Relaxed crystal structures

Tm2NpO6 (P42/mnm), relaxed in r2SCAN:
{"group": "P4_2/mnm", "cell": {"a": 4.984, "c": 10.185}, "sites": [["Tm", "4e", 0, 0, 0.3341], ["Np", "2a", 0, 0, 0], ["O", "4f", 0.2943, 0.2943, 0], ["O", "8j", 0.3132, 0.3132, 0.343]]}
